Relaxed point defects in CrVZr2N4 (P63/mmc)

Each is one defect in a periodic cell, named by the atoms that it adds and removes. Nearby atoms may have rearranged, and its site needn't be the most stable one. Unless it was free, the lattice is the bulk crystal's, which may come from another functional.

One interstitial H atom (Cr8HN32V8Zr16, net moment 10.3 μB), relaxed in r2SCAN with the lattice free:
65
Lattice="-3.1348 -5.4713 -0.0736 -6.2696 0 0 0 -0.27 -20.0101" pbc="T T T"
Cr -6.268 -5.61 -20.041
Cr -3.133 -5.608 -20.028
Cr -4.702 -2.865 -19.997
Cr -1.564 -2.865 -19.997
N -6.268 -3.792 -18.909
N -3.133 -3.793 -18.91
N -4.699 -1.059 -18.873
N -1.567 -1.059 -18.873
Zr -7.837 -4.724 -17.59
Zr -4.699 -4.724 -17.59
Zr -6.268 -1.99 -17.555
Zr -3.133 -1.99 -17.542
N -6.268 -5.663 -16.332
N -3.133 -5.659 -16.331
N -4.699 -2.928 -16.297
N -1.567 -2.928 -16.297
V -6.268 -3.862 -15.043
V -3.133 -3.888 -15.038
V -4.735 -1.116 -15.017
V -1.531 -1.116 -15.017
N -7.837 -2.969 -13.786
N -4.699 -2.969 -13.786
N -6.268 -0.236 -13.748
N -3.133 -0.237 -13.749
Zr -7.836 -4.802 -12.548
Zr -4.699 -4.802 -12.548
Zr -6.268 -2.068 -12.503
Zr -3.133 -2.066 -12.521
N -6.268 -3.907 -11.211
N -3.133 -3.911 -11.212
N -4.702 -1.17 -11.172
N -1.564 -1.17 -11.172
Cr -7.834 -3.014 -10.062
Cr -4.702 -3.014 -10.062
Cr -6.268 -0.271 -10.036
Cr -3.133 -0.272 -10.036
N -7.826 -4.843 -8.983
N -4.71 -4.843 -8.983
N -6.268 -2.135 -8.956
N -3.133 -2.126 -8.979
Zr -4.685 -1.226 -7.655
Zr -1.581 -1.226 -7.655
Zr -6.268 -3.973 -7.575
Zr -3.133 -3.941 -7.646
N -7.881 -2.989 -6.357
N -4.655 -2.989 -6.357
N -6.268 -0.391 -6.368
N -3.133 -0.354 -6.426
H -6.268 -0.147 -5.359
V -6.268 -2.286 -5.204
V -3.133 -1.914 -5.053
V -7.739 -4.298 -4.792
V -4.796 -4.298 -4.792
N -6.268 -5.373 -3.839
N -3.133 -5.192 -3.761
N -4.666 -2.534 -3.735
N -1.6 -2.534 -3.735
Zr -6.268 -3.492 -2.479
Zr -4.712 -0.743 -2.486
Zr -1.554 -0.743 -2.486
Zr -3.133 -3.473 -2.424
N -7.832 -4.415 -1.145
N -4.703 -4.415 -1.145
N -6.268 -1.678 -1.121
N -3.133 -1.654 -1.12
